Relaxed surfaces of MgPd5Au6 (P-3m1)

Miller indices refer to the conventional cell with roughly a = 5.7 Å, c = 6.9 Å. A slab's termination, or an adsorbate's site, needn't be the most stable one. Unless it was free, the lattice is the bulk crystal's, which may come from another functional.

A (0001) slab (12 Au, 2 Mg and 10 Pd atoms), relaxed in RPBE:
24
Lattice="5.7924 0 0 -2.8962 5.0163 0 0 0 26.0824" pbc="T T F"
Au 0 1.659 7.139
Au -1.459 4.187 7.139
Au 1.459 4.187 7.139
Pd 2.896 1.672 7.235
Mg 0 0 9.477
Pd -1.443 2.511 9.506
Pd 1.443 2.511 9.506
Pd 0 5.01 9.506
Au 1.45 0.837 11.829
Au 4.342 0.837 11.829
Pd 0 3.344 11.818
Au 2.896 3.342 11.829
Au 0 1.674 14.254
Pd 2.896 1.672 14.264
Au -1.446 4.179 14.254
Au 1.446 4.179 14.254
Mg 0 0 16.605
Pd 2.896 0.006 16.576
Pd 1.453 2.505 16.576
Pd 4.339 2.505 16.576
Pd 0 3.344 18.847
Au 1.437 0.83 18.943
Au 4.355 0.83 18.943
Au 2.896 3.357 18.943

A (0001) slab with H added as an adsorbate (36 Au, 1 H, 6 Mg and 30 Pd atoms), relaxed in RPBE with the first 36 atoms held:
73
Lattice="0 10.0327 0 -8.6886 5.0163 0 0 0 26.0824" pbc="T T F"
Au 0 1.659 5.889
Au -7.251 4.187 5.889
Au -4.333 4.187 5.889
Au -1.459 4.187 5.889
Au -2.896 6.676 5.889
Au -7.23 9.203 5.889
Au -4.355 9.203 5.889
Au -1.437 9.203 5.889
Au -5.792 11.692 5.889
Pd -2.896 1.672 5.985
Pd -5.792 6.688 5.985
Pd 0 6.688 5.985
Mg 0 0 8.227
Mg -2.896 5.016 8.227
Mg -5.792 10.033 8.227
Pd -4.349 2.511 8.256
Pd -1.443 2.511 8.256
Pd -5.792 5.01 8.256
Pd 0 5.01 8.256
Pd -7.246 7.527 8.256
Pd -4.339 7.527 8.256
Pd -1.453 7.527 8.256
Pd -2.896 10.027 8.256
Pd -7.235 12.544 8.256
Au -1.45 0.837 10.579
Pd -5.792 3.344 10.568
Au -2.896 3.342 10.579
Pd 0 3.344 10.568
Au -7.238 5.854 10.579
Au -4.346 5.854 10.579
Au -1.446 5.854 10.579
Au -5.792 8.358 10.579
Pd -2.896 8.361 10.568
Au 0 8.358 10.579
Au -7.242 10.87 10.579
Au -4.342 10.87 10.579
Au -0.011 1.67 13.006
Au -4.354 4.174 13.009
Au -1.456 4.173 13.004
Pd -5.802 6.682 13.022
Au -2.906 6.685 13.004
Pd -0.01 6.683 13.016
Au -7.25 9.191 13.001
Au -4.352 9.188 13.006
Au -1.458 9.191 13.001
Au -5.803 11.702 13.005
Pd -2.907 11.7 13.022
Au -7.248 14.205 13.005
Pd -1.477 2.507 15.34
Pd -5.808 5.011 15.33
Pd -0.01 5.012 15.325
Pd -7.256 7.515 15.327
Pd -4.359 7.5 15.34
Pd -1.457 7.518 15.325
Pd -2.912 10.024 15.327
Pd -7.257 12.531 15.341
Pd -4.356 12.53 15.33
Mg -2.906 5.01 15.354
Mg -5.805 10.021 15.353
Mg -0.016 10.027 15.353
Pd -0.014 3.341 17.609
Pd -2.906 8.35 17.609
Pd -5.804 13.37 17.635
Au -2.867 3.324 17.72
Au -7.282 5.848 17.685
Au -1.458 5.846 17.677
Au -4.347 5.888 17.72
Au -5.815 8.37 17.693
Au -0.016 8.368 17.69
Au -4.368 10.835 17.685
Au -1.451 10.845 17.693
Au -7.242 10.851 17.69
H -4.458 4.115 18.462

A (0001) slab with H added as an adsorbate (36 Au, 1 H, 6 Mg and 30 Pd atoms), relaxed in RPBE with the first 36 atoms held:
73
Lattice="0 10.0327 0 -8.6886 5.0163 0 0 0 26.0824" pbc="T T F"
Au 0 1.659 5.889
Au -7.251 4.187 5.889
Au -4.333 4.187 5.889
Au -1.459 4.187 5.889
Au -2.896 6.676 5.889
Au -7.23 9.203 5.889
Au -4.355 9.203 5.889
Au -1.437 9.203 5.889
Au -5.792 11.692 5.889
Pd -2.896 1.672 5.985
Pd -5.792 6.688 5.985
Pd 0 6.688 5.985
Mg 0 0 8.227
Mg -2.896 5.016 8.227
Mg -5.792 10.033 8.227
Pd -4.349 2.511 8.256
Pd -1.443 2.511 8.256
Pd -5.792 5.01 8.256
Pd 0 5.01 8.256
Pd -7.246 7.527 8.256
Pd -4.339 7.527 8.256
Pd -1.453 7.527 8.256
Pd -2.896 10.027 8.256
Pd -7.235 12.544 8.256
Au -1.45 0.837 10.579
Pd -5.792 3.344 10.568
Au -2.896 3.342 10.579
Pd 0 3.344 10.568
Au -7.238 5.854 10.579
Au -4.346 5.854 10.579
Au -1.446 5.854 10.579
Au -5.792 8.358 10.579
Pd -2.896 8.361 10.568
Au 0 8.358 10.579
Au -7.242 10.87 10.579
Au -4.342 10.87 10.579
Pd -2.895 1.672 13.032
Au 0.001 1.673 13.004
Au -7.235 4.177 13.003
Au -4.342 4.177 13.008
Au -1.443 4.176 13.005
Pd -5.791 6.689 13.013
Au -2.894 6.687 13.003
Pd 0 6.687 13.013
Au -7.238 9.196 13.003
Au -4.339 9.194 13.005
Au -1.448 9.196 13.004
Au -5.789 11.705 13.008
Pd -4.334 2.502 15.335
Pd -1.45 2.511 15.341
Pd -5.79 5.019 15.328
Pd -7.233 7.515 15.324
Pd -4.339 7.517 15.325
Pd -1.436 7.522 15.324
Pd -8.679 10.032 15.325
Pd -2.9 10.032 15.341
Pd -7.241 12.537 15.328
Mg -8.683 5.013 15.352
Mg -2.889 5.007 15.359
Mg -5.781 10.031 15.359
Pd -5.757 3.324 17.633
Pd -2.878 8.347 17.607
Pd -8.668 8.351 17.607
Au -1.393 0.804 17.691
Au -7.229 5.838 17.684
Au -4.313 5.848 17.682
Au -1.445 5.837 17.684
Au -5.778 8.366 17.684
Au -7.222 10.844 17.682
Au -8.671 13.374 17.684
Au -2.827 3.344 17.758
Au -4.309 10.809 17.758
H -4.467 2.579 18.496

A (0001) slab with H added as an adsorbate (36 Au, 1 H, 6 Mg and 30 Pd atoms), relaxed in RPBE with the first 36 atoms held:
73
Lattice="0 10.0327 0 -8.6886 5.0163 0 0 0 26.0824" pbc="T T F"
Au 0 1.659 5.889
Au -7.251 4.187 5.889
Au -4.333 4.187 5.889
Au -1.459 4.187 5.889
Au -2.896 6.676 5.889
Au -7.23 9.203 5.889
Au -4.355 9.203 5.889
Au -1.437 9.203 5.889
Au -5.792 11.692 5.889
Pd -2.896 1.672 5.985
Pd -5.792 6.688 5.985
Pd 0 6.688 5.985
Mg 0 0 8.227
Mg -2.896 5.016 8.227
Mg -5.792 10.033 8.227
Pd -4.349 2.511 8.256
Pd -1.443 2.511 8.256
Pd -5.792 5.01 8.256
Pd 0 5.01 8.256
Pd -7.246 7.527 8.256
Pd -4.339 7.527 8.256
Pd -1.453 7.527 8.256
Pd -2.896 10.027 8.256
Pd -7.235 12.544 8.256
Au -1.45 0.837 10.579
Pd -5.792 3.344 10.568
Au -2.896 3.342 10.579
Pd 0 3.344 10.568
Au -7.238 5.854 10.579
Au -4.346 5.854 10.579
Au -1.446 5.854 10.579
Au -5.792 8.358 10.579
Pd -2.896 8.361 10.568
Au 0 8.358 10.579
Au -7.242 10.87 10.579
Au -4.342 10.87 10.579
Au 0 1.674 13.005
Au -4.347 4.181 13.004
Au -1.446 4.179 13.005
Pd -5.786 6.685 13.006
Au -2.898 6.69 13.004
Pd 0 6.695 13.006
Au -7.242 9.196 13.005
Au -4.342 9.197 13.004
Au -1.449 9.194 13.004
Au -5.791 11.707 13.004
Pd -2.902 11.701 13.006
Au -7.24 14.211 13.004
Pd -4.336 2.509 15.325
Pd -1.452 2.506 15.316
Pd -5.797 5.023 15.325
Pd 0 5.021 15.316
Pd -7.237 7.522 15.316
Pd -4.353 7.526 15.325
Pd -1.445 7.517 15.325
Pd -2.891 10.039 15.325
Pd -7.244 12.533 15.325
Mg -2.899 5.018 15.353
Mg -5.789 10.035 15.353
Mg 0 10.029 15.353
Pd -5.792 3.344 17.605
Pd 0 3.344 17.634
Pd -2.896 8.361 17.605
Au -2.897 3.354 17.684
Au -7.249 5.847 17.684
Au -4.33 5.844 17.686
Au -1.457 5.848 17.684
Au -5.791 8.371 17.684
Au 0 8.377 17.686
Au -7.231 10.865 17.684
Au -4.359 10.86 17.686
Au -1.44 10.863 17.684
H 0 3.344 19.185

A (0001) slab with CO added as an adsorbate (36 Au, 1 C, 6 Mg, 1 O and 30 Pd atoms), relaxed in RPBE with the first 36 atoms held:
74
Lattice="0 10.0327 0 -8.6886 5.0163 0 0 0 26.0824" pbc="T T F"
Au 0 1.659 5.889
Au -7.251 4.187 5.889
Au -4.333 4.187 5.889
Au -1.459 4.187 5.889
Au -2.896 6.676 5.889
Au -7.23 9.203 5.889
Au -4.355 9.203 5.889
Au -1.437 9.203 5.889
Au -5.792 11.692 5.889
Pd -2.896 1.672 5.985
Pd -5.792 6.688 5.985
Pd 0 6.688 5.985
Mg 0 0 8.227
Mg -2.896 5.016 8.227
Mg -5.792 10.033 8.227
Pd -4.349 2.511 8.256
Pd -1.443 2.511 8.256
Pd -5.792 5.01 8.256
Pd 0 5.01 8.256
Pd -7.246 7.527 8.256
Pd -4.339 7.527 8.256
Pd -1.453 7.527 8.256
Pd -2.896 10.027 8.256
Pd -7.235 12.544 8.256
Au -1.45 0.837 10.579
Pd -5.792 3.344 10.568
Au -2.896 3.342 10.579
Pd 0 3.344 10.568
Au -7.238 5.854 10.579
Au -4.346 5.854 10.579
Au -1.446 5.854 10.579
Au -5.792 8.358 10.579
Pd -2.896 8.361 10.568
Au 0 8.358 10.579
Au -7.242 10.87 10.579
Au -4.342 10.87 10.579
Pd -2.897 1.683 13.017
Au -7.232 4.185 13.016
Au -4.342 4.184 13.015
Au -1.439 4.189 12.999
Au -8.687 6.696 12.999
Pd -5.787 6.687 13.017
Au -2.887 6.696 12.999
Au -7.235 9.198 12.999
Au -4.339 9.198 12.999
Au -1.447 9.205 12.999
Pd -8.676 11.715 13.017
Au -5.787 11.714 13.016
Pd -1.449 2.518 15.316
Mg -8.687 5.03 15.346
Mg -2.881 5.03 15.346
Pd -7.226 7.527 15.316
Pd -4.341 7.527 15.316
Pd -1.429 7.534 15.316
Mg -5.784 10.035 15.346
Pd -8.675 10.052 15.316
Pd -2.891 10.052 15.316
Pd -4.349 2.527 15.358
Pd -5.783 5.011 15.358
Pd -7.217 12.56 15.358
Pd -8.678 8.373 17.589
Pd -2.885 8.373 17.589
Au -1.435 0.846 17.687
Au -2.855 3.374 17.672
Au -7.262 5.881 17.672
Au -4.303 5.882 17.672
Au -1.441 5.862 17.687
Au -5.782 8.375 17.687
Au -0.021 8.39 17.672
Au -7.23 10.844 17.672
Au -4.335 10.844 17.672
Pd -5.781 3.357 17.806
C -5.781 3.356 19.727
O -5.783 3.36 20.88
